Relaxed structures from a DFT study of interstitial C near the interface of SiO2 on 4H-SiC(1-100)

They can include metastable forms and reference structures, such as a clean host or a free molecule. Learned potentials proposed many of the starting structures, and made any amorphous part.

A periodic cell (C81H4O69Si112, charge -1, net moment 1 μB), relaxed in r2SCAN:
266
Lattice="12.3112 0 0 0 10.0772 0 -0.1149 0.7693 25.09" pbc="T T T"
Si 7.632 5.161 0.185
Si 4.539 5.271 0.173
C 7.771 7.065 0.211
C 1.502 7.176 0.241
C 4.617 7.185 0.159
H 3.048 10.02 0.175
Si 1.489 5.286 0.316
Si 10.759 5.136 0.351
C 10.753 7.028 0.375
Si 6.108 2.684 1.14
Si 3.039 2.774 1.117
C 9.162 4.532 1.126
C 6.086 4.569 1.051
Si 3.068 7.754 1.136
Si 6.174 7.764 1.061
Si -0.005 2.643 1.159
Si 9.195 2.688 1.228
C -0.001 4.529 1.175
C 3.046 4.668 1.183
Si 9.225 7.749 1.205
Si 12.292 7.752 1.188
C 3.055 9.621 1.199
C 6.179 9.648 1.162
C 9.203 9.645 1.182
C 12.245 9.63 1.194
Si 1.511 0.185 2.044
Si 4.604 0.195 2.026
C 1.541 2.078 2.025
C 4.562 2.093 2.001
Si 7.675 0.18 2.095
Si 10.735 0.177 2.1
C 7.643 2.077 2.068
C 10.755 2.072 2.07
Si 6.121 5.207 2.879
Si 9.19 5.201 2.92
C -0.015 7.091 2.944
C 3.065 7.127 2.92
C 6.159 7.106 2.856
Si 3.057 5.239 2.951
Si 12.293 5.19 2.952
C 9.218 7.097 2.952
Si 1.527 2.695 3.814
Si 4.581 2.698 3.8
Si 7.659 2.693 3.833
Si 10.755 2.691 3.836
C 1.522 4.585 3.84
C 4.596 4.589 3.806
C 7.654 4.582 3.803
C 10.738 4.579 3.817
Si 1.524 7.735 3.829
Si 4.614 7.741 3.789
Si 7.674 7.723 3.82
Si 10.759 7.72 3.843
C 1.512 9.623 3.819
C 4.606 9.629 3.804
C 7.677 9.612 3.848
C 10.747 9.609 3.854
Si -0.018 0.171 4.725
Si 3.059 0.172 4.703
Si 6.133 0.174 4.716
Si 9.213 0.168 4.738
C -0.012 2.068 4.703
C 3.055 2.068 4.697
C 6.118 2.068 4.693
C 9.21 2.066 4.707
Si 1.515 5.212 5.621
Si 4.599 5.213 5.591
Si 7.667 5.21 5.595
Si 10.745 5.209 5.605
C 1.521 7.106 5.606
C 4.607 7.11 5.572
C 7.675 7.103 5.592
C 10.756 7.1 5.611
Si -0.016 2.689 6.482
Si 3.053 2.69 6.476
Si 6.127 2.688 6.472
Si 9.217 2.687 6.485
C 3.061 4.581 6.495
C 6.128 4.576 6.472
C 9.212 4.578 6.485
C 12.278 4.579 6.5
Si -0.021 7.725 6.508
Si 3.067 7.727 6.486
Si 6.14 7.73 6.483
Si 9.215 7.726 6.499
C -0.017 9.613 6.495
C 3.056 9.615 6.477
C 6.137 9.618 6.483
C 9.22 9.614 6.502
C 4.585 2.064 7.339
C 7.673 2.063 7.338
C 1.516 2.063 7.365
C 10.767 2.066 7.36
Si 1.519 10.245 7.382
Si 4.594 10.247 7.366
Si 7.68 10.247 7.381
Si 10.761 10.245 7.395
C 6.147 7.099 8.248
Si 3.063 5.206 8.289
Si 6.132 5.205 8.252
Si 9.212 5.207 8.278
Si 12.268 5.205 8.296
C -0.028 7.097 8.288
C 3.068 7.101 8.267
C 9.217 7.1 8.269
Si 1.51 2.676 9.148
Si 4.591 2.689 9.11
Si 7.683 2.68 9.117
Si 10.76 2.688 9.147
C 7.666 4.575 9.116
C 4.601 9.605 9.127
C 7.687 9.612 9.146
C 1.5 4.567 9.154
C 4.61 4.578 9.172
C 10.731 4.58 9.218
Si 1.523 7.723 9.157
Si 4.624 7.72 9.152
Si 7.68 7.729 9.162
Si 10.738 7.717 9.193
C 1.516 9.611 9.159
C 10.766 9.604 9.166
C 6.118 2.062 9.93
C 3.055 2.044 9.995
C 9.239 2.05 9.957
Si 3.071 10.223 10.028
Si 6.141 10.259 10.008
C -0.017 2.067 10.06
Si -0.021 10.238 10.075
Si 9.228 10.251 10.052
Si 1.496 5.205 10.926
Si 7.648 5.208 10.885
C 1.526 7.1 10.93
C 4.656 7.093 10.932
C 7.68 7.109 10.935
Si 4.658 5.194 10.991
C 10.719 7.098 10.999
Si 10.704 5.206 11.055
Si 6.191 2.629 11.708
Si 3.071 2.688 11.745
Si 9.177 2.605 11.76
C 9.103 4.492 11.822
C 3.042 4.567 11.761
Si -0.025 7.717 11.812
Si 3.11 7.685 11.786
Si 6.168 7.793 11.824
C 3.082 9.569 11.81
C 6.134 9.645 11.757
C 9.248 9.624 11.829
Si -0.055 2.698 11.851
C 6.207 4.536 11.872
C -0.034 4.596 11.927
Si 9.178 7.772 11.878
C -0.018 9.582 11.877
C 7.677 2 12.459
C 1.542 2.014 12.643
C 4.593 2.079 12.587
Si 7.676 10.335 12.638
C 10.736 2.035 12.662
Si 1.555 10.183 12.677
Si 4.626 10.268 12.671
Si 10.752 10.25 12.777
O 8.664 4.705 13.23
O 3.243 6.916 13.242
O -0.03 7.046 13.314
O 6.342 7.499 13.448
Si 3.024 5.307 13.454
O 8.945 7.456 13.499
Si 7.061 4.423 13.621
Si 0.106 5.446 13.621
H 10.661 2.448 13.676
C 1.584 2.468 14.037
O 7.642 9.665 14.148
H 4.64 9.806 14.075
Si 4.765 2.947 14.178
O 1.595 5.16 14.203
O 1.702 9.699 14.213
O 4.157 4.497 14.274
Si 7.638 8.045 14.323
O 6.35 3.153 14.423
O 10.813 9.809 14.361
O 11.387 5.053 14.799
O 0.811 2.346 14.933
O 6.857 5.429 14.902
O 4.093 2.163 15.418
Si 1.723 9.029 15.674
O 2.769 7.788 15.754
O 7.636 7.843 15.942
Si 11.161 9.437 15.899
O 0.208 8.543 15.986
Si 6.115 5.287 16.347
Si 11.243 4.698 16.369
O 5.089 6.545 16.427
O 10.891 3.13 16.54
O 9.941 8.696 16.624
O 11.472 0.643 16.816
Si 4.082 2.952 16.839
Si 3.986 7.627 16.82
O 2.221 10.15 16.752
O 5.353 3.935 16.853
O 2.824 3.943 17.022
O 10.003 5.506 17.006
O 4.591 9.144 17.073
O 0.326 4.974 17.188
Si 8.484 8.382 17.239
O 7.304 5.287 17.416
Si 11.63 2.059 17.497
Si 3.539 10.252 17.701
O 0.852 2.474 17.803
Si 1.446 3.98 17.837
O 4.075 1.697 17.884
Si 8.745 5.574 18.024
O 7.764 9.676 17.971
O 3.273 7.194 18.219
O 8.649 7.184 18.363
O 10.959 2.125 18.965
O 8.932 4.407 19.166
O 3.182 9.688 19.188
O 1.806 4.396 19.361
Si 8.02 10.241 19.5
Si 3.334 8.108 19.553
O 9.588 9.818 19.634
O 7.897 1.825 19.782
O 4.807 7.862 20.165
Si 8.569 3.285 20.316
O 11.693 8.196 20.355
O 2.081 7.682 20.461
O 7.02 9.362 20.49
Si 11.262 2.187 20.55
Si 10.668 9.407 20.756
Si 1.205 4.372 20.858
O 0.191 3.119 20.995
O 11.526 0.674 21.083
O 9.896 2.829 21.139
O 0.402 5.776 21.059
Si 0.617 7.383 21.064
Si 6.116 8.11 21.072
O 6.932 6.709 21.227
O 7.764 4.209 21.423
O 2.435 4.158 21.932
O 9.673 8.995 21.955
Si 7.792 5.673 22.15
O 9.239 6.44 22.342
O 5.514 8.35 22.55
O 0.622 7.911 22.58
Si 9.38 7.9 23.071
O 2.947 8.959 23.119
Si 2.745 4.509 23.482
Si 4.483 8.927 23.625
O 4.098 5.419 23.748
O 7.308 5.486 23.703
Si 1.416 8.791 23.653
O 0.785 10.308 23.693
O 4.964 10.497 23.748
O 7.652 0.892 23.861
O 10.502 0.862 23.895
O 1.461 5.42 23.903
O 8.008 8.246 23.913
H 10.7 5.491 24.029
O 10.661 8.122 24.047
Si 11.991 1.032 24.569
Si 6.178 1.112 24.561
Si 9.077 1.196 24.605
O 2.865 3.259 24.556
O 5.97 2.722 24.747
O -0.086 2.652 24.765
O 9.086 2.819 24.815

A periodic cell (C81H4O69Si112, charge -1, net moment 1 μB), relaxed in r2SCAN:
266
Lattice="12.3112 0 0 0 10.0772 0 -0.1149 0.7693 25.09" pbc="T T T"
Si 7.623 5.179 0.18
Si 4.526 5.295 0.178
C 7.759 7.085 0.196
C 1.485 7.19 0.24
C 4.596 7.207 0.165
H 3.025 10.042 0.174
Si 1.477 5.299 0.307
Si 10.745 5.156 0.35
C 10.74 7.048 0.376
C 6.072 4.593 1.046
Si 6.089 2.708 1.133
Si 3.024 2.796 1.121
C 9.148 4.555 1.124
Si 3.047 7.777 1.136
Si 6.158 7.789 1.054
Si 9.178 2.71 1.221
Si 12.29 2.66 1.153
C 12.297 4.547 1.167
C 3.03 4.689 1.181
Si 9.208 7.773 1.197
Si 12.277 7.771 1.189
C 3.034 9.645 1.198
C 12.228 9.649 1.191
C 6.159 9.672 1.157
C 9.184 9.668 1.177
Si 1.491 0.209 2.045
Si 4.584 0.219 2.025
C 1.522 2.102 2.025
C 4.546 2.118 2.001
Si 7.656 0.206 2.09
Si 10.717 0.2 2.096
C 7.625 2.102 2.059
C 10.737 2.095 2.064
C 6.139 7.135 2.85
Si 6.101 5.235 2.873
Si 9.171 5.229 2.914
Si 12.275 5.215 2.946
Si 3.035 5.267 2.947
C 9.198 7.126 2.946
C 12.278 7.117 2.944
C 3.043 7.155 2.92
Si 1.504 2.723 3.815
Si 4.56 2.728 3.798
Si 7.638 2.724 3.822
Si 10.732 2.72 3.83
C 1.502 4.613 3.837
C 4.576 4.619 3.8
C 7.633 4.612 3.793
C 10.718 4.608 3.809
Si 10.738 7.749 3.84
Si 1.503 7.764 3.831
Si 4.591 7.771 3.787
Si 7.653 7.754 3.812
C 7.656 9.642 3.844
C 1.489 9.652 3.822
C 4.583 9.659 3.804
C 10.726 9.639 3.852
Si 3.035 0.203 4.707
Si 6.111 0.206 4.713
Si 9.191 0.2 4.735
Si 12.27 0.203 4.729
C 3.033 2.099 4.695
C 6.1 2.1 4.686
C 9.184 2.098 4.701
C 12.271 2.1 4.703
Si 1.491 5.245 5.617
Si 4.572 5.247 5.583
Si 7.641 5.247 5.58
Si 10.721 5.244 5.595
C 1.497 7.14 5.609
C 4.581 7.145 5.571
C 7.649 7.139 5.583
C 10.732 7.136 5.609
Si 3.026 2.725 6.474
Si 6.104 2.724 6.461
Si 9.185 2.725 6.477
Si 12.261 2.725 6.483
C 3.036 4.618 6.49
C 6.105 4.613 6.457
C 9.183 4.615 6.468
C 12.252 4.616 6.49
Si 3.041 7.764 6.493
Si 6.115 7.768 6.477
Si 9.189 7.765 6.49
Si 12.266 7.764 6.512
C 3.029 9.652 6.484
C 6.112 9.655 6.482
C 9.196 9.652 6.502
C 12.267 9.651 6.502
C 4.569 2.101 7.326
C 7.644 2.101 7.345
C 1.483 2.101 7.355
C 10.72 2.108 7.363
Si 1.49 10.284 7.397
Si 4.567 10.284 7.371
Si 7.653 10.284 7.377
Si 10.735 10.287 7.404
Si 6.101 5.249 8.231
C 6.122 7.143 8.241
Si 3.034 5.246 8.285
Si 12.241 5.249 8.282
Si 9.183 5.252 8.253
C 3.04 7.142 8.277
C 9.187 7.144 8.258
C 12.258 7.143 8.292
Si 1.467 2.717 9.136
Si 4.561 2.729 9.089
Si 7.64 2.728 9.119
Si 10.715 2.734 9.148
C 1.468 4.612 9.141
C 7.634 4.617 9.09
C 4.565 9.648 9.136
C 7.661 9.655 9.149
C 4.594 4.62 9.154
C 10.694 4.628 9.185
Si 1.496 7.77 9.182
Si 4.599 7.766 9.153
Si 7.654 7.771 9.152
Si 10.708 7.776 9.182
C 1.484 9.656 9.177
C 10.743 9.66 9.182
C 3.033 2.089 9.941
C 6.087 2.09 9.948
C 9.173 2.101 10.006
C 12.234 2.118 10.03
Si 6.104 10.283 10.002
Si -0.033 10.297 10.126
Si 3.025 10.269 10.067
Si 9.204 10.294 10.055
Si 7.625 5.253 10.844
Si 1.463 5.255 10.916
C 4.653 7.145 10.927
C 7.662 7.152 10.934
Si 4.635 5.256 10.968
Si 10.683 5.285 10.995
C 1.498 7.145 10.961
C 10.679 7.174 10.972
Si 6.047 2.689 11.701
Si 3 2.764 11.67
C 3.043 4.637 11.702
Si 9.196 2.697 11.785
Si 12.243 2.759 11.825
C 6.187 4.564 11.848
C 9.095 4.579 11.773
Si 3.104 7.713 11.816
Si 6.156 7.821 11.832
Si 12.241 7.765 11.83
C 3.052 9.587 11.832
C 6.12 9.691 11.771
C 9.21 9.712 11.847
C 12.209 4.66 11.869
Si 9.159 7.839 11.868
C -0.034 9.625 11.93
C 1.5 2.216 12.486
C 4.512 2.106 12.596
C 7.592 2.123 12.603
C 10.716 2.092 12.697
Si 4.562 10.294 12.664
Si 7.635 10.341 12.668
Si 10.768 10.298 12.826
Si 1.545 10.049 12.919
O 8.665 4.973 13.15
O 3.343 6.885 13.24
O 12.116 7.043 13.302
Si 2.985 5.306 13.42
Si 7.127 4.444 13.513
O 6.378 7.497 13.464
O 8.965 7.58 13.504
Si 0.036 5.455 13.571
H 10.702 2.527 13.706
C 1.607 1.567 13.759
O 7.324 2.836 13.858
O 1.534 5.196 14.114
O 1.755 8.864 14.06
H 4.614 9.857 14.079
Si 3.994 2.718 14.241
O 7.597 9.737 14.19
O 3.952 4.364 14.313
Si 7.648 8.108 14.33
O 10.847 9.8 14.402
O 2.557 2.029 14.659
O 11.406 5.032 14.824
O 6.515 5.013 14.865
O 4.899 2.283 15.49
Si 1.781 8.614 15.634
O 2.788 7.355 15.931
O 7.648 7.818 15.925
Si 11.232 9.344 15.916
O 0.217 8.362 16.042
Si 11.511 4.624 16.383
O 11.155 3.044 16.473
Si 6.283 5.043 16.461
O 2.368 9.88 16.505
O 9.96 8.664 16.626
O 5.248 6.273 16.655
O 11.606 0.531 16.841
Si 4.058 7.299 16.948
Si 4.497 2.772 16.974
O 0.688 4.815 17.04
O 7.787 5.144 16.983
O 3.181 3.717 17.113
O 4.658 8.828 17.073
Si 8.511 8.318 17.237
O 5.723 3.77 17.323
O 10.425 5.437 17.262
Si 11.834 1.963 17.465
Si 3.604 9.998 17.556
O 1.089 2.31 17.694
O 4.269 1.384 17.786
Si 1.725 3.802 17.791
Si 8.977 5.489 17.98
O 7.783 9.587 18.004
O 8.693 7.078 18.312
O 3.381 6.928 18.38
O 11.164 2.127 18.925
O 3.098 9.52 19.029
O 8.926 4.349 19.151
O 1.909 4.242 19.344
Si 8.066 10.193 19.516
Si 3.362 8.015 19.578
O 9.647 9.8 19.612
O 7.934 1.778 19.788
O 4.843 7.942 20.203
Si 8.61 3.241 20.315
O 11.733 8.151 20.342
Si 11.354 2.154 20.528
O 2.133 7.653 20.535
O 7.094 9.33 20.542
Si 10.722 9.376 20.739
Si 1.281 4.32 20.828
O 0.264 3.078 21.03
O 0.466 5.726 20.988
O 9.966 2.782 21.078
Si 0.648 7.337 21.069
Si 6.151 8.106 21.118
O 11.593 10.713 21.058
O 6.929 6.678 21.244
O 7.832 4.179 21.435
O 2.49 4.159 21.931
O 9.718 8.984 21.937
Si 7.818 5.652 22.153
O 9.252 6.444 22.336
O 0.615 7.869 22.586
O 5.536 8.342 22.593
Si 9.395 7.906 23.063
O 2.934 8.962 23.114
Si 2.755 4.521 23.485
Si 1.399 8.785 23.645
Si 4.469 8.937 23.628
O 7.326 5.475 23.703
O 0.756 10.298 23.679
O 4.946 10.511 23.739
O 4.099 5.439 23.754
O 7.633 0.911 23.857
O 10.484 0.879 23.888
O 1.461 5.427 23.895
O 8.019 8.258 23.896
H 10.684 5.511 24.029
O 10.666 8.138 24.049
Si 11.976 1.041 24.562
Si 6.157 1.132 24.555
Si 9.059 1.217 24.6
O 2.863 3.274 24.561
O 5.948 2.743 24.74
O -0.097 2.661 24.76
O 9.071 2.84 24.807

A periodic cell (C81H4O69Si112), relaxed in r2SCAN:
266
Lattice="12.3112 0 0 0 10.0772 0 -0.1149 0.7693 25.09" pbc="T T T"
C 4.609 7.197 0.149
Si 7.627 5.171 0.18
Si 4.533 5.283 0.168
C 7.765 7.076 0.201
C 1.494 7.187 0.235
H 3.039 10.035 0.17
Si 10.754 5.148 0.346
Si 1.484 5.297 0.309
C 10.747 7.04 0.37
C 6.079 4.582 1.048
Si 6.166 7.778 1.049
Si 6.099 2.698 1.133
Si 3.031 2.788 1.119
C 9.156 4.546 1.124
Si 3.06 7.768 1.125
Si 9.188 2.702 1.222
Si 12.299 2.655 1.154
C -0.006 4.541 1.171
C 3.039 4.681 1.181
Si 9.217 7.764 1.195
Si 12.286 7.765 1.18
C 3.046 9.636 1.194
C 12.238 9.643 1.189
C 6.17 9.661 1.155
C 9.195 9.659 1.175
Si 1.502 0.2 2.037
Si 4.596 0.209 2.018
C 1.532 2.092 2.028
C 4.555 2.107 2.002
Si 7.667 0.195 2.085
Si 10.726 0.191 2.091
C 7.636 2.091 2.064
C 10.746 2.086 2.068
C 6.151 7.122 2.849
Si 6.113 5.223 2.87
Si 9.183 5.217 2.911
Si 12.286 5.206 2.945
Si 3.048 5.256 2.943
C 3.056 7.144 2.914
C 9.21 7.114 2.945
C 12.289 7.107 2.94
Si 1.515 2.712 3.812
Si 4.573 2.715 3.795
Si 7.652 2.711 3.824
Si 10.743 2.708 3.83
C 1.514 4.602 3.838
C 4.588 4.606 3.802
C 7.646 4.599 3.797
C 10.73 4.596 3.813
Si 7.665 7.741 3.807
Si 10.75 7.737 3.833
Si 1.516 7.752 3.82
Si 4.605 7.758 3.779
C 1.502 9.64 3.818
C 4.597 9.646 3.8
C 7.669 9.629 3.842
C 10.737 9.626 3.85
Si 3.049 0.19 4.695
Si 6.125 0.192 4.704
Si 9.204 0.187 4.729
Si 12.281 0.189 4.718
C 3.046 2.086 4.697
C 6.112 2.086 4.69
C 9.2 2.084 4.711
C 12.284 2.087 4.707
Si 1.506 5.231 5.612
Si 4.588 5.232 5.579
Si 7.658 5.231 5.581
Si 10.736 5.229 5.593
C 1.512 7.126 5.605
C 4.598 7.129 5.569
C 7.667 7.123 5.586
C 10.746 7.12 5.607
Si 3.041 2.711 6.47
Si 6.12 2.709 6.459
Si 9.204 2.71 6.484
Si 12.275 2.711 6.481
C 3.052 4.601 6.492
C 6.119 4.597 6.463
C 9.202 4.599 6.478
C 12.268 4.6 6.495
Si 3.058 7.747 6.479
Si 9.206 7.747 6.487
Si 12.28 7.747 6.499
Si 6.132 7.75 6.47
C 3.046 9.636 6.476
C 6.129 9.638 6.478
C 9.21 9.635 6.5
C 12.279 9.635 6.494
C 4.583 2.083 7.333
C 1.497 2.085 7.359
C 7.66 2.084 7.351
C 10.744 2.091 7.385
Si 1.505 10.267 7.372
Si 4.587 10.265 7.353
Si 7.669 10.268 7.369
Si 10.747 10.269 7.391
Si 6.121 5.229 8.232
C 6.142 7.122 8.242
Si 3.053 5.228 8.28
Si 9.205 5.232 8.259
Si 12.261 5.229 8.28
C -0.038 7.123 8.286
C 3.061 7.122 8.268
C 9.208 7.125 8.265
Si 1.484 2.703 9.13
Si 4.585 2.711 9.089
Si 7.659 2.711 9.119
C 7.653 4.599 9.097
Si 4.621 7.738 9.141
C 4.593 9.623 9.121
C 7.677 9.637 9.144
Si 10.741 2.716 9.171
C 1.489 4.593 9.151
C 4.607 4.599 9.167
C 10.724 4.608 9.206
Si 1.513 7.747 9.152
Si 10.729 7.75 9.182
Si 7.673 7.752 9.151
C 1.5 9.634 9.154
C 10.752 9.638 9.172
C 3.045 2.059 9.94
C 6.106 2.074 9.959
C 9.191 2.082 10.017
Si 3.058 10.238 10.006
Si 6.126 10.267 9.996
Si 9.214 10.276 10.046
C -0.033 2.099 10.083
Si -0.03 10.272 10.077
Si 7.648 5.239 10.845
Si 1.486 5.235 10.921
C 1.52 7.129 10.932
C 4.664 7.12 10.93
C 7.681 7.136 10.937
Si 4.651 5.224 10.98
Si 10.72 5.255 11.016
C 10.713 7.149 10.994
Si 3.035 2.7 11.654
Si 6.074 2.68 11.711
Si 9.205 2.687 11.791
C 3.041 4.592 11.752
C 9.122 4.564 11.775
Si 3.11 7.711 11.77
Si -0.03 7.758 11.813
Si 6.176 7.804 11.836
C 3.075 9.585 11.787
C 6.136 9.678 11.765
C 9.22 9.693 11.837
Si -0.042 2.731 11.893
C -0.044 4.633 11.923
C 6.21 4.554 11.859
Si 9.176 7.817 11.876
C -0.024 9.623 11.881
C 1.559 2.047 12.635
C 4.532 2.1 12.611
C 7.605 2.117 12.628
C 10.724 2.082 12.707
Si 1.561 10.214 12.675
Si 4.594 10.282 12.66
Si 7.65 10.329 12.673
Si 10.758 10.29 12.797
O 8.701 4.947 13.149
O 3.282 6.952 13.232
O 12.249 7.088 13.312
Si 3.015 5.36 13.448
Si 7.159 4.45 13.528
O 6.389 7.495 13.466
O 8.978 7.564 13.51
Si 0.086 5.487 13.615
H 10.69 2.483 13.73
O 7.312 2.835 13.882
C 1.949 2.45 14.034
H 4.618 9.814 14.062
Si 3.867 2.81 14.179
O 1.582 5.223 14.17
O 1.747 9.692 14.199
O 7.612 9.723 14.19
O 4.049 4.453 14.328
Si 7.663 8.094 14.342
O 10.832 9.828 14.368
O 11.4 5.077 14.812
O 6.643 5.105 14.876
O 1.168 2.487 14.967
O 4.385 2.118 15.521
O 2.817 7.744 15.749
Si 1.784 9.004 15.661
O 7.665 7.821 15.935
Si 11.205 9.425 15.9
O 0.259 8.535 15.963
Si 11.37 4.683 16.385
Si 6.15 5.176 16.413
O 11.004 3.115 16.515
O 5.117 6.427 16.475
O 9.971 8.682 16.603
O 2.324 10.123 16.719
O 11.532 0.625 16.811
Si 4.011 7.529 16.843
Si 4.264 2.845 16.969
O 2.98 3.815 17.095
O 5.521 3.833 17.066
O 0.501 4.919 17.119
O 10.194 5.501 17.122
O 4.647 9.027 17.111
O 7.499 5.28 17.239
Si 8.522 8.363 17.245
Si 11.699 2.039 17.5
Si 3.606 10.153 17.726
O 0.924 2.422 17.83
Si 1.56 3.91 17.844
O 4.213 1.563 17.962
Si 8.853 5.555 18.026
O 7.787 9.653 17.957
O 3.267 7.097 18.222
O 8.693 7.162 18.358
O 10.99 2.116 18.947
O 8.928 4.385 19.167
O 3.167 9.591 19.183
O 1.853 4.368 19.369
Si 8.033 10.217 19.495
Si 3.336 8.015 19.559
O 9.602 9.792 19.617
O 7.911 1.8 19.781
O 4.822 7.794 20.145
Si 8.583 3.261 20.323
O 11.701 8.162 20.345
Si 11.285 2.162 20.538
O 2.093 7.602 20.478
O 7.022 9.331 20.467
Si 10.681 9.38 20.743
Si 1.222 4.345 20.856
O 0.218 3.084 20.983
O 11.544 0.645 21.061
O 9.919 2.803 21.126
O 0.392 5.735 21.057
Si 0.614 7.342 21.069
Si 6.119 8.082 21.062
O 6.942 6.689 21.231
O 7.787 4.189 21.432
O 2.444 4.146 21.938
O 9.678 8.984 21.941
Si 7.804 5.656 22.155
O 9.246 6.432 22.349
O 5.5 8.351 22.528
O 0.617 7.897 22.575
Si 9.379 7.899 23.065
O 2.937 8.965 23.108
Si 2.745 4.51 23.484
Si 1.406 8.794 23.641
Si 4.475 8.933 23.608
O 4.096 5.423 23.749
O 7.31 5.478 23.705
O 0.772 10.309 23.683
O 4.961 10.501 23.736
O 7.645 0.904 23.854
O 10.495 0.875 23.886
O 1.46 5.424 23.9
O 8.003 8.251 23.901
H 10.697 5.499 24.027
O 10.656 8.133 24.044
Si 11.984 1.042 24.56
Si 6.17 1.123 24.55
Si 9.07 1.21 24.595
O 2.861 3.264 24.563
O 5.959 2.733 24.743
O -0.091 2.661 24.763
O 9.08 2.833 24.81
